Relaxed crystal structures

Sb2N5F11 (C2/c), relaxed in r2SCAN+rVV10:
{"group": "C2/c", "cell": {"a": 10.24, "b": 12.383, "c": 16.363, "beta": 103.47}, "sites": [["Sb", "8f", 0.1133, 0.236, 0.1204], ["Sb", "8f", 0.2359, 0.4689, 0.5898], ["N", "8f", 0.0082, 0.1928, 0.6587], ["N", "8f", 0.0956, 0.1481, 0.6466], ["N", "8f", 0.1419, 0.503, 0.3063], ["N", "8f", 0.1854, 0.1068, 0.613], ["N", "8f", 0.2273, 0.4501, 0.3357], ["F", "8f", 0.01, 0.3203, 0.3398], ["F", "8f", -0.0037, 0.2219, 0.0143], ["F", "8f", 0.0675, 0.1037, 0.1616], ["F", "8f", 0.0879, 0.4429, 0.6363], ["F", "8f", 0.1216, 0.0156, 0.9556], ["F", "8f", 0.1298, 0.4483, 0.4811], ["F", "8f", 0.1702, 0.3753, 0.0733], ["F", "8f", 0.1674, 0.0178, 0.8041], ["F", "8f", 0.209, 0.1749, 0.3955], ["F", "8f", 0.2389, 0.2689, 0.2216], ["F", "8f", 0.2467, 0.3267, 0.9195]]}

CsSb2F7 (C2/c), relaxed in r2SCAN+rVV10:
{"group": "C2/c", "cell": {"a": 19.134, "b": 6.752, "c": 5.373, "beta": 91.21}, "sites": [["Cs", "4c", 0.25, 0.25, 0], ["Sb", "8f", 0.0803, 0.2334, 0.5252], ["F", "4e", 0, 0.9256, 0.25], ["F", "8f", 0.0816, 0.3771, 0.844], ["F", "8f", 0.1309, 0.0138, 0.6904], ["F", "8f", 0.1778, 0.3319, 0.493]]}

SbTe2F6 (P-1), relaxed in r2SCAN+rVV10:
{"group": "P-1", "cell": {"a": 9.322, "b": 8.133, "c": 4.967, "alpha": 90.63, "beta": 89.14, "gamma": 64.93}, "sites": [["Sb", "2i", 0.3254, 0.3198, 0.4299], ["Te", "2i", 0.773, 0.1173, 0.0322], ["Te", "2i", 0.0013, 0.799, 0.1856], ["F", "2i", 0.1205, 0.3771, 0.294], ["F", "2i", 0.529, 0.2621, 0.5631], ["F", "2i", 0.3238, 0.5284, 0.2559], ["F", "2i", 0.4175, 0.1752, 0.1203], ["F", "2i", -0.2288, 0.5329, 0.2638], ["F", "2i", 0.313, 0.117, 0.6005]]}

CaSbF5 (Cmcm), relaxed in r2SCAN+rVV10:
{"group": "Cmcm", "cell": {"a": 5.719, "b": 5.849, "c": 11.32}, "sites": [["Ca", "4a", 0, 0, 0], ["Sb", "4c", 0, 0.388, 0.25], ["F", "4c", 0, 0.0512, 0.25], ["F", "16h", 0.2284, 0.2912, 0.1094]]}

MgSbF5 (Cmcm), relaxed in r2SCAN+rVV10:
{"group": "Cmcm", "cell": {"a": 5.498, "b": 6.383, "c": 10.356}, "sites": [["Mg", "4a", 0, 0, 0], ["Sb", "4c", 0, 0.4533, 0.25], ["F", "4c", 0, 0.1445, 0.25], ["F", "16h", 0.25, 0.3665, 0.1032]]}
